Relaxed structures from a DFT study of these cases:
- an N vacancy with added 2 H near the interface of SiO2 on GaN(1-100)
- an N vacancy near the interface of SiO2 on GaN(1-100)

They can include metastable forms and reference structures, such as a clean host or a free molecule. Learned potentials proposed many of the starting structures, and made any amorphous part.

A periodic cell (Ga80H6N79O70Si35, charge +1), relaxed in r2SCAN:
270
Lattice="12.7344 0 0 0 10.3688 0 -0.7418 0.9081 25.2844" pbc="T T T"
N 10.894 4.699 0.422
Ga 10.909 2.725 0.588
N 4.573 4.838 0.628
Ga 10.934 7.93 0.641
Ga 1.395 8.038 0.619
N 10.86 9.882 0.634
N 1.472 10.027 0.599
Ga 1.407 2.792 0.672
N 7.713 4.604 0.702
N 1.397 4.745 0.663
Ga 7.745 8.011 0.681
Ga 4.598 2.882 0.794
Ga 4.553 8.063 0.804
N 4.628 10.015 0.821
Ga 7.739 2.692 0.937
N 7.705 9.979 0.894
Ga 12.525 0.234 1.481
Ga 9.338 5.359 1.541
Ga 12.483 5.42 1.463
N 12.516 2.183 1.567
Ga 6.172 5.424 1.645
Ga 2.969 5.477 1.587
N 9.345 7.306 1.623
N 12.546 7.37 1.588
Ga 9.354 0.205 1.708
Ga 2.993 0.281 1.683
N 9.411 2.149 1.723
N 2.985 2.231 1.674
N 2.925 7.418 1.677
N 6.166 7.368 1.677
Ga 6.156 0.263 1.824
N 6.117 2.201 1.826
N 12.506 4.782 3.346
Ga 12.513 2.82 3.402
N 2.971 4.807 3.431
N 9.349 4.77 3.417
Ga 12.53 8.005 3.415
N 12.528 9.968 3.366
Ga 9.375 2.818 3.511
Ga 2.969 2.852 3.49
N 6.154 4.798 3.49
Ga 2.943 8.023 3.497
Ga 6.161 7.997 3.508
Ga 9.352 7.968 3.452
N 9.353 9.924 3.517
N 2.969 9.98 3.494
Ga 6.152 2.85 3.595
N 6.151 9.945 3.601
Ga 1.351 5.426 4.325
Ga 10.947 5.417 4.333
Ga 1.353 0.248 4.353
Ga 4.544 0.247 4.441
Ga 7.771 0.226 4.435
Ga 10.964 0.222 4.362
N 1.358 2.203 4.372
N 4.539 2.2 4.449
N 7.777 2.184 4.442
N 10.965 2.177 4.406
Ga 4.549 5.44 4.387
Ga 7.769 5.419 4.378
N 1.354 7.377 4.408
N 4.543 7.385 4.416
N 7.764 7.362 4.412
N 10.957 7.366 4.385
Ga 1.363 2.835 6.201
Ga 10.941 2.83 6.222
N 1.362 4.79 6.186
N 4.561 4.793 6.231
N 7.761 4.784 6.227
N 10.937 4.786 6.195
Ga 1.368 8.017 6.233
Ga 4.548 8.017 6.246
Ga 7.752 8.01 6.235
Ga 10.955 8.01 6.215
N 1.366 9.972 6.202
N 10.946 9.963 6.213
Ga 4.554 2.841 6.258
Ga 7.765 2.831 6.257
N 4.547 9.966 6.263
N 7.754 9.96 6.265
N 2.95 2.194 7.135
N 12.519 2.193 7.15
Ga 2.953 5.429 7.116
Ga 6.165 5.426 7.137
Ga 9.356 5.418 7.135
Ga 12.518 5.428 7.129
N 9.362 7.37 7.14
Ga -0.209 10.607 7.13
Ga 2.949 10.61 7.135
Ga 6.148 10.608 7.146
Ga 9.356 10.61 7.13
N 6.162 2.195 7.159
N 9.357 2.195 7.178
N -0.203 7.379 7.2
N 2.951 7.381 7.184
N 6.147 7.377 7.159
Ga 2.964 2.835 8.949
Ga 9.34 8.025 8.941
Ga -0.221 2.844 8.964
Ga 6.164 2.841 8.979
Ga 9.335 2.844 9.005
N -0.222 4.8 8.986
N 2.96 4.79 8.955
N 6.172 4.794 8.987
N 9.352 4.793 8.992
Ga -0.179 8.023 9.036
Ga 2.963 8.023 9.02
Ga 6.135 8.018 8.985
N -0.218 9.967 8.974
N 2.955 9.965 8.969
N 6.139 9.967 8.979
N 9.338 9.976 8.972
N 1.369 2.17 9.845
N 4.564 2.185 9.86
N 10.932 2.22 9.934
Ga 1.381 5.439 9.883
Ga 4.558 5.436 9.861
Ga 7.766 5.41 9.926
Ga 10.927 5.408 9.937
N 7.758 7.366 9.857
N 10.942 7.37 9.937
Ga 1.377 10.582 9.887
Ga 4.543 10.596 9.89
Ga 7.727 10.63 9.864
Ga 10.93 10.644 9.851
N 7.741 2.215 9.95
N 4.543 7.387 9.966
N 1.405 7.389 10.057
Ga 1.392 2.823 11.627
Ga 7.719 8.039 11.637
Ga 10.723 8.128 11.645
Ga 4.557 2.843 11.656
N 1.397 4.781 11.687
N 4.565 4.801 11.67
N 1.379 9.925 11.713
N 4.513 9.959 11.718
N 7.702 9.983 11.674
N 10.893 10.004 11.68
Ga 7.707 2.845 11.803
Ga 10.943 2.833 11.777
N 7.794 4.786 11.794
N 10.917 4.801 11.803
Ga 4.562 8.025 11.818
Ga 1.509 8.026 11.947
N 2.962 2.216 12.528
N -0.164 2.104 12.619
Ga 6.145 5.375 12.646
H 0.013 7.011 12.568
N 6.215 7.333 12.602
Ga -0.217 10.498 12.634
Ga 9.276 10.616 12.608
N 6.093 2.147 12.72
N 9.332 2.169 12.655
Ga -0.166 5.279 12.686
Ga 2.996 5.397 12.651
N 9.298 7.412 12.656
Ga 2.952 10.614 12.713
Ga 6.108 10.557 12.661
Ga 9.346 5.421 12.826
N 3.054 7.369 13.088
H 9.351 2.458 13.636
O -0.249 9.146 13.88
Si 2.915 2.864 14.172
O -0.18 4.317 14.223
O 5.998 4.422 14.183
O 2.895 4.453 14.165
Si 6.301 7.965 14.25
O 6.056 9.542 14.18
O 9.189 9.755 14.185
H 2.804 10.243 14.176
Si 0.052 2.729 14.252
Si 5.78 2.848 14.334
Si 9.161 8.154 14.276
O 9.448 5.046 14.6
O 1.529 2.289 14.784
O 4.296 2.352 14.823
O 5.127 7.073 14.918
Si 3.558 7.516 14.914
O 7.757 7.591 14.872
O 10.49 7.675 15.014
O 11.698 1.883 15.097
Si 11.78 8.662 15.263
O 6.728 2.183 15.421
O 3.677 8.957 15.69
O 2.725 6.52 15.869
O 0.007 7.624 16.051
H 11.366 9.796 16.063
Si 9.4 4.744 16.187
Si 11.414 2.324 16.64
O 10.457 3.585 16.572
O 7.954 4.149 16.567
Si 7.295 2.718 16.839
O 8.26 1.484 17.166
O 0.101 2.721 17.28
O 9.685 5.906 17.275
Si 3.861 9.218 17.308
O 10.797 1.109 17.49
Si 2.739 6.474 17.516
O 2.729 10.336 17.622
Si 0.06 7.693 17.675
O 0.305 9.275 17.924
O 6.274 2.968 18.044
O 3.616 7.755 17.967
O 3.407 5.144 18.135
O 1.238 6.666 18.089
O 5.231 9.688 18.056
Si 9.357 1.062 18.235
O 11.446 7.341 18.458
Si 1.475 10.115 18.626
Si 10.088 6.513 18.72
O 9.083 9.953 18.742
Si 0.443 2.612 18.861
O 0.949 1.131 19.213
O 1.57 3.671 19.186
O 8.868 7.448 19.211
O 4.082 2.804 19.282
Si 3.097 4.078 19.33
O 9.348 2.17 19.415
Si 5.675 2.595 19.49
Si 5.637 9.893 19.648
O 11.872 2.983 19.709
Si 8.569 8.894 19.842
O 1.958 9.142 19.777
O 6.022 1.074 19.855
O 10.396 5.513 19.971
O 6.965 9.045 20.049
Si 10.589 2.361 20.449
O 6.273 3.488 20.707
O 4.397 9.574 20.657
O 3.255 4.673 20.81
O 10.991 0.882 20.927
O 3.317 7.239 20.881
Si 2.99 8.8 20.935
O 8.166 5.262 21.215
O 5.531 5.932 21.249
O 9.458 9.109 21.195
Si 9.761 5.009 21.379
O 10.097 3.429 21.548
Si 3.928 5.925 21.528
Si 6.66 4.805 21.557
O 12.092 8.948 21.787
Si 10.761 9.895 21.782
O 2.106 9.092 22.243
O 10.367 5.722 22.735
Si 0.601 9.248 22.823
O 3.499 5.82 23.098
O 0.332 10.839 23.125
O 6.624 4.667 23.181
O 10.548 10.431 23.287
O 2.642 0.901 23.837
O 8.225 11.033 23.812
O 8.268 6.563 23.928
O 5.441 11.076 23.881
Si 9.874 6.449 24.106
O 5.636 6.842 24.158
O 0.527 8.389 24.185
Si 9.758 1.03 24.27
Si 1.105 1.281 24.256
Si 6.884 5.843 24.254
O 10.102 2.595 24.363
O 0.784 2.842 24.357
Si 4.042 6.635 24.37
O 10.419 7.92 24.359
Si 6.877 1.167 24.534
Si 4.044 1.308 24.493
O 4.096 2.904 24.538
O 3.472 8.112 24.525
H 7.079 8.722 24.459
O 6.988 2.739 24.658
H 0.685 6 24.984

A periodic cell (Ga80H6N79O70Si35, charge +1), relaxed in r2SCAN:
270
Lattice="12.7344 0 0 0 10.3688 0 -0.7418 0.9081 25.2844" pbc="T T T"
N 10.885 4.699 0.437
Ga 10.908 2.724 0.588
N 4.572 4.849 0.615
Ga 10.936 7.93 0.632
Ga 1.4 8.045 0.607
N 10.858 9.884 0.63
N 1.471 10.034 0.59
Ga 1.407 2.798 0.668
N 7.705 4.62 0.7
N 1.395 4.752 0.66
Ga 7.743 8.021 0.675
Ga 4.598 2.892 0.788
Ga 4.554 8.07 0.789
N 4.628 10.024 0.814
Ga 7.737 2.706 0.934
N 7.704 9.988 0.889
Ga 12.525 0.24 1.478
Ga 9.331 5.368 1.548
Ga 12.484 5.427 1.466
N 12.518 2.191 1.565
Ga 6.165 5.437 1.644
Ga 2.97 5.487 1.583
N 9.344 7.316 1.614
N 12.55 7.379 1.577
Ga 9.352 0.214 1.706
Ga 2.993 0.291 1.678
N 2.986 2.242 1.671
N 9.408 2.158 1.721
N 2.929 7.428 1.668
N 6.164 7.38 1.669
Ga 6.155 0.275 1.821
N 6.116 2.214 1.822
N 12.51 4.795 3.346
Ga 12.517 2.833 3.401
N 2.978 4.822 3.428
N 9.348 4.783 3.42
Ga 9.351 7.982 3.446
Ga 12.534 8.018 3.407
N 12.533 9.982 3.364
Ga 9.377 2.832 3.511
Ga 2.974 2.867 3.488
N 6.156 4.814 3.488
Ga 2.952 8.038 3.489
Ga 6.165 8.013 3.503
N 9.355 9.939 3.514
N 2.975 9.995 3.49
Ga 6.156 2.865 3.593
N 6.157 9.961 3.598
Ga 1.359 5.443 4.324
Ga 10.948 5.433 4.332
Ga 7.775 0.243 4.439
Ga 10.967 0.238 4.36
Ga 1.359 0.264 4.351
Ga 4.551 0.264 4.442
N 1.364 2.219 4.371
N 7.78 2.202 4.444
N 10.969 2.194 4.404
Ga 7.77 5.437 4.383
Ga 4.554 5.458 4.39
N 1.362 7.394 4.394
N 4.552 7.403 4.413
N 7.765 7.381 4.411
N 10.957 7.381 4.369
N 4.545 2.218 4.45
Ga 1.373 2.857 6.201
Ga 10.947 2.851 6.222
N 1.374 4.811 6.186
N 4.572 4.816 6.237
N 7.767 4.806 6.232
N 10.94 4.805 6.193
Ga 1.383 8.038 6.219
Ga 4.566 8.039 6.247
Ga 7.757 8.031 6.242
Ga 10.948 8.03 6.199
N 1.376 9.995 6.201
N 10.951 9.984 6.212
Ga 4.567 2.864 6.26
Ga 7.773 2.853 6.261
N 4.562 9.989 6.266
N 7.764 9.983 6.271
Ga -0.202 0.264 7.125
Ga 2.962 0.267 7.134
Ga 9.366 0.263 7.139
N -0.207 2.217 7.149
N 2.961 2.219 7.136
Ga 9.362 5.447 7.141
Ga 12.523 5.448 7.121
Ga 2.963 5.457 7.12
Ga 6.174 5.454 7.149
N -0.202 7.398 7.15
N 9.363 7.398 7.141
Ga 6.16 0.262 7.158
N 6.173 2.22 7.168
N 9.366 2.218 7.182
N 2.97 7.408 7.168
N 6.158 7.405 7.18
Ga 2.987 2.868 8.947
Ga -0.213 2.871 8.963
Ga 6.181 2.873 8.989
Ga 9.349 2.869 9.01
N -0.217 4.821 8.984
N 2.97 4.82 8.966
N 6.186 4.827 9.001
N 9.364 4.816 8.999
Ga -0.192 8.04 8.973
Ga 6.153 8.045 9.02
Ga 2.984 8.054 9.009
Ga 9.358 8.05 8.961
N -0.205 9.997 8.972
N 2.975 10.001 8.972
N 6.158 9.996 8.992
N 9.353 10.007 8.987
N 1.386 2.216 9.847
N 4.582 2.217 9.869
N 10.947 2.24 9.946
Ga 7.784 5.447 9.938
Ga 1.381 5.487 9.868
Ga 4.569 5.474 9.875
Ga 10.939 5.462 9.928
N 1.407 7.422 9.939
N 7.783 7.399 9.89
N 10.939 7.406 9.892
Ga 1.397 10.622 9.872
Ga 4.561 10.626 9.902
Ga 7.744 10.659 9.882
Ga 10.943 10.651 9.867
N 7.758 2.248 9.964
N 4.549 7.423 9.985
Ga 1.443 2.892 11.617
Ga 4.586 2.882 11.664
N 4.576 4.838 11.684
N 1.391 4.873 11.715
Ga 11.098 8.045 11.712
Ga 7.825 8.071 11.678
N 1.395 9.962 11.719
N 4.535 9.991 11.727
N 7.741 10.016 11.694
N 10.945 10.013 11.727
Ga 7.737 2.89 11.816
Ga 10.944 2.882 11.772
N 7.823 4.837 11.814
N 10.921 4.851 11.821
Ga 1.102 8.018 11.806
Ga 4.541 8.051 11.858
N 2.988 2.245 12.528
Ga -0.185 10.627 12.485
N -0.121 2.179 12.603
Ga 6.163 5.435 12.648
N 6.263 7.386 12.614
Ga 9.322 10.638 12.607
N 6.127 2.188 12.731
N 9.363 2.203 12.665
Ga -0.181 5.219 12.742
Ga 3.017 5.479 12.677
N 9.452 7.498 12.725
Ga 2.973 10.613 12.713
Ga 6.135 10.589 12.666
Ga 9.355 5.512 12.853
N 3.109 7.382 13.15
H 9.378 2.477 13.651
H 12.079 6.714 13.882
Si 2.955 2.891 14.167
O 2.867 4.474 14.158
O 6.019 4.477 14.184
O 6.052 9.594 14.195
O 9.243 9.855 14.222
H 2.81 10.293 14.187
Si 0.112 2.685 14.27
Si 5.819 2.902 14.337
O -0.212 4.254 14.291
Si 6.326 8.018 14.259
Si 9.192 8.263 14.327
O -0.138 9.104 14.436
O 9.428 5.204 14.654
O 1.591 2.285 14.811
O 4.338 2.402 14.827
Si 3.61 7.486 14.91
O 7.785 7.691 14.888
O 5.199 7.106 14.976
Si 11.927 7.67 15.007
O 11.855 1.68 15.073
H 0.111 9.687 15.175
O 10.381 7.838 15.337
O 6.774 2.275 15.442
O 3.666 8.938 15.687
O 2.8 6.496 15.919
O 10.25 3.316 16.208
Si 9.403 4.697 16.184
O -0.062 6.999 16.213
Si 11.31 2.18 16.527
O 7.947 4.223 16.69
Si 7.285 2.767 16.897
O 8.177 1.483 17.248
O 10.714 0.904 17.298
O -0.185 2.822 17.322
O 9.963 5.695 17.343
Si 3.933 9.189 17.284
Si 2.867 6.424 17.561
O 0.468 9.076 17.569
O 2.816 10.314 17.648
Si 0.147 7.485 17.752
O 3.708 7.738 17.989
O 5.324 9.669 17.979
O 6.24 2.992 18.09
Si 9.359 1.018 18.197
O 3.533 5.085 18.17
O 1.385 6.571 18.22
Si 1.463 10.005 18.47
O 11.559 7.299 18.622
Si 0.398 2.544 18.806
Si 10.184 6.441 18.769
O 9.052 9.963 18.815
O 0.753 0.98 18.934
O 1.669 3.468 18.961
O 8.938 7.41 19.124
O 9.56 2.222 19.262
Si 3.118 4.003 19.327
O 4.126 2.754 19.431
Si 5.721 2.536 19.546
Si 5.663 9.833 19.59
O 1.835 9.066 19.7
O 6.088 1 19.838
Si 8.571 8.817 19.835
O 12.046 2.925 19.92
O 10.42 5.471 20.046
O 6.954 8.931 20.022
Si 10.649 2.329 20.462
O 4.334 9.547 20.499
O 6.361 3.377 20.778
O 3.075 4.664 20.793
Si 2.935 8.773 20.836
O 10.909 0.812 20.912
O 3.3 7.219 20.855
O 8.147 5.253 21.226
O 5.449 5.787 21.197
O 9.447 8.998 21.205
Si 9.733 4.953 21.422
O 10.043 3.362 21.541
Si 3.85 5.874 21.503
Si 6.647 4.753 21.573
O 12.082 8.929 21.79
Si 10.725 9.836 21.791
O 2.09 9.121 22.158
O 10.345 5.648 22.78
Si 0.604 9.261 22.799
O 3.468 5.816 23.086
O 0.326 10.851 23.106
O 6.617 4.675 23.195
O 10.529 10.402 23.287
O 2.639 0.901 23.828
O 8.221 11.042 23.805
O 8.264 6.577 23.931
O 5.439 11.088 23.873
Si 9.867 6.434 24.125
O 5.624 6.848 24.126
Si 1.101 1.285 24.247
O 0.562 8.407 24.165
Si 9.756 1.027 24.267
Si 6.878 5.861 24.256
O 10.111 2.59 24.359
O 0.784 2.848 24.351
Si 4.031 6.64 24.35
O 10.435 7.901 24.355
Si 6.874 1.177 24.53
Si 4.039 1.315 24.487
O 4.088 2.911 24.53
O 3.467 8.119 24.506
H 7.067 8.73 24.453
O 6.99 2.748 24.655
H 0.683 6.007 24.981

A periodic cell (Ga80H6N79O70Si35, net moment 1 μB), relaxed in r2SCAN:
270
Lattice="12.7344 0 0 0 10.3688 0 -0.7418 0.9081 25.2844" pbc="T T T"
N 10.889 4.702 0.42
Ga 10.904 2.728 0.587
N 4.57 4.844 0.624
Ga 10.929 7.933 0.642
Ga 1.391 8.043 0.619
N 10.855 9.885 0.63
N 1.468 10.032 0.595
Ga 1.402 2.796 0.673
N 7.708 4.609 0.698
N 1.392 4.749 0.661
Ga 7.74 8.015 0.679
Ga 4.595 2.888 0.795
Ga 4.549 8.067 0.801
N 4.624 10.02 0.816
Ga 7.734 2.697 0.938
N 7.7 9.984 0.89
Ga 12.52 0.238 1.483
Ga 9.333 5.362 1.544
Ga 12.479 5.423 1.467
N 12.512 2.188 1.564
Ga 6.167 5.429 1.648
Ga 2.964 5.482 1.588
N 9.339 7.31 1.617
N 12.542 7.374 1.583
Ga 9.35 0.21 1.708
Ga 2.989 0.286 1.684
N 2.981 2.236 1.671
N 9.407 2.154 1.719
N 2.921 7.423 1.671
N 6.16 7.372 1.672
Ga 6.151 0.268 1.824
N 6.113 2.206 1.823
N 12.501 4.785 3.342
Ga 12.508 2.823 3.404
N 2.967 4.81 3.426
N 9.343 4.774 3.413
Ga 12.524 8.008 3.415
N 12.524 9.972 3.36
Ga 9.37 2.822 3.513
Ga 2.964 2.856 3.491
N 6.149 4.802 3.487
Ga 2.938 8.027 3.495
Ga 6.155 8.001 3.508
Ga 9.345 7.971 3.452
N 9.348 9.928 3.511
N 2.964 9.984 3.488
Ga 6.147 2.854 3.597
N 6.146 9.95 3.595
Ga 1.347 5.429 4.329
Ga 10.941 5.42 4.337
Ga 7.766 0.23 4.436
Ga 10.959 0.225 4.364
Ga 1.348 0.251 4.355
Ga 4.538 0.25 4.443
N 1.354 2.206 4.366
N 4.534 2.204 4.445
N 7.773 2.189 4.437
N 10.96 2.181 4.401
Ga 4.543 5.444 4.391
Ga 7.764 5.423 4.383
N 1.35 7.38 4.397
N 4.538 7.388 4.41
N 7.756 7.366 4.403
N 10.95 7.369 4.373
Ga 1.358 2.836 6.205
Ga 10.937 2.833 6.225
N 1.358 4.79 6.18
N 4.555 4.796 6.228
N 7.757 4.787 6.225
N 10.932 4.787 6.189
Ga 1.362 8.018 6.231
Ga 4.54 8.019 6.249
Ga 7.744 8.013 6.236
Ga 10.945 8.01 6.214
N 1.361 9.973 6.194
N 10.941 9.964 6.205
Ga 4.549 2.844 6.261
Ga 7.762 2.835 6.26
N 4.541 9.968 6.257
N 7.748 9.964 6.257
N 2.946 2.194 7.131
N 12.515 2.191 7.143
Ga 2.945 5.431 7.124
Ga 6.159 5.43 7.141
Ga 9.354 5.425 7.145
Ga 12.512 5.429 7.134
N 9.349 7.374 7.123
Ga 2.942 10.609 7.139
Ga 6.143 10.61 7.147
Ga 9.351 10.612 7.132
Ga 12.519 10.605 7.134
N 6.158 2.198 7.153
N 9.353 2.198 7.172
N -0.208 7.379 7.175
N 2.945 7.382 7.176
N 6.138 7.38 7.152
Ga 9.341 8.024 8.945
Ga -0.227 2.842 8.966
Ga 2.957 2.835 8.953
Ga 6.162 2.844 8.981
Ga 9.338 2.847 9.01
N -0.226 4.793 8.976
N 2.951 4.789 8.955
N 6.167 4.796 8.983
N 9.355 4.793 8.993
Ga -0.2 8.009 9.027
Ga 2.945 8.017 9.029
Ga 6.125 8.02 8.99
N -0.224 9.962 8.964
N 2.949 9.962 8.963
N 6.134 9.969 8.969
N 9.332 9.981 8.961
N 1.365 2.166 9.837
N 7.747 7.368 9.837
N 4.562 2.185 9.854
N 7.738 2.218 9.942
N 10.931 2.224 9.933
Ga 1.364 5.428 9.903
Ga 4.549 5.438 9.864
Ga 7.767 5.416 9.922
N 10.915 7.366 9.879
Ga 1.368 10.578 9.889
Ga 4.537 10.594 9.888
Ga 7.726 10.631 9.86
Ga 10.925 10.64 9.859
Ga 10.936 5.419 9.955
N 1.385 7.375 10.033
N 4.531 7.387 9.958
Ga 1.391 2.816 11.628
Ga 7.763 8.04 11.621
Ga 4.556 2.848 11.654
N 1.386 4.758 11.695
N 4.561 4.805 11.672
Ga 10.961 8.088 11.678
N 1.385 9.945 11.709
N 4.518 9.957 11.705
N 7.703 9.986 11.662
N 10.888 10.022 11.67
Ga 10.956 2.844 11.787
Ga 7.717 2.854 11.799
N 7.803 4.794 11.785
N 10.958 4.808 11.825
Ga 4.535 8.022 11.821
Ga 1.32 8.026 11.948
N 2.97 2.207 12.52
N -0.157 2.089 12.619
N 9.334 2.172 12.649
Ga 6.152 5.389 12.631
N 6.222 7.344 12.575
N 9.345 7.431 12.602
Ga -0.229 10.495 12.62
Ga 6.113 10.554 12.646
Ga 9.291 10.609 12.583
N 6.1 2.152 12.712
Ga 2.973 5.405 12.65
Ga 2.951 10.597 12.7
Ga -0.135 5.255 12.827
Ga 9.375 5.452 12.802
H 0.171 6.787 13.147
N 3.038 7.375 13.083
H 9.342 2.459 13.63
O -0.201 9.274 13.989
Si 2.919 2.846 14.162
O 2.868 4.436 14.159
O 6 4.435 14.17
Si 6.317 7.97 14.221
Si 9.187 8.151 14.216
O 6.062 9.548 14.172
O 9.196 9.756 14.168
H 2.854 10.239 14.168
Si 0.065 2.639 14.268
Si 5.788 2.86 14.319
O -0.219 4.205 14.308
O 9.426 5.062 14.587
O 1.557 2.228 14.786
O 4.31 2.362 14.819
O 7.779 7.592 14.828
O 5.138 7.087 14.903
Si 3.562 7.515 14.882
O 10.516 7.67 14.958
O 11.733 1.767 15.122
Si 11.772 8.675 15.284
O 6.744 2.216 15.417
O 3.675 8.949 15.689
O 2.745 6.518 15.862
O -0.005 7.612 16.058
Si 9.41 4.741 16.163
H 11.286 9.723 16.159
O 10.422 3.528 16.497
Si 11.407 2.293 16.622
O 7.958 4.186 16.597
Si 7.296 2.75 16.838
O 8.249 1.511 17.184
O 0.072 2.745 17.281
O 9.758 5.877 17.269
Si 3.873 9.209 17.296
O 10.794 1.111 17.525
Si 2.751 6.473 17.501
O 2.759 10.341 17.633
Si 0.072 7.69 17.671
O 0.333 9.272 17.913
O 6.262 2.989 18.04
O 3.619 7.754 17.972
O 5.248 9.672 18.048
O 3.419 5.143 18.131
O 1.252 6.66 18.084
Si 9.347 1.078 18.246
O 11.471 7.349 18.488
Si 1.491 10.12 18.615
Si 10.113 6.51 18.712
O 9.063 9.97 18.751
Si 0.436 2.618 18.85
O 0.951 1.136 19.19
O 1.572 3.671 19.172
O 8.882 7.448 19.183
O 4.081 2.805 19.298
Si 3.096 4.081 19.323
O 9.343 2.183 19.432
Si 5.677 2.595 19.484
Si 5.646 9.887 19.636
O 11.883 2.984 19.729
O 6.034 1.071 19.835
Si 8.572 8.886 19.832
O 1.958 9.158 19.786
O 10.4 5.517 19.977
O 6.967 9.031 20.052
Si 10.592 2.364 20.455
O 6.278 3.478 20.71
O 4.403 9.585 20.651
O 3.24 4.685 20.803
O 10.985 0.88 20.927
O 3.328 7.252 20.888
Si 2.997 8.813 20.934
O 8.167 5.26 21.215
O 5.529 5.923 21.242
O 9.465 9.094 21.186
Si 9.762 5.011 21.381
Si 3.926 5.928 21.524
O 10.103 3.433 21.557
Si 6.66 4.799 21.554
O -0.639 8.951 21.787
Si 10.759 9.891 21.778
O 2.112 9.101 22.245
O 10.366 5.727 22.737
Si 0.604 9.255 22.82
O 3.498 5.821 23.094
O 0.33 10.846 23.122
O 6.622 4.668 23.178
O 10.54 10.429 23.282
O 2.639 0.912 23.833
O 8.22 11.039 23.807
O 8.264 6.565 23.923
O 5.436 11.085 23.876
Si 9.87 6.453 24.108
O 5.634 6.843 24.148
O 0.528 8.395 24.182
Si 9.755 1.031 24.268
Si 1.101 1.287 24.256
Si 6.881 5.845 24.252
O 10.1 2.596 24.36
O 0.778 2.849 24.354
Si 4.04 6.638 24.367
O 10.413 7.925 24.356
Si 6.873 1.173 24.532
Si 4.04 1.316 24.492
O 4.093 2.911 24.536
O 3.473 8.116 24.518
H 7.071 8.73 24.456
O 6.986 2.744 24.656
H 0.679 6.005 24.982
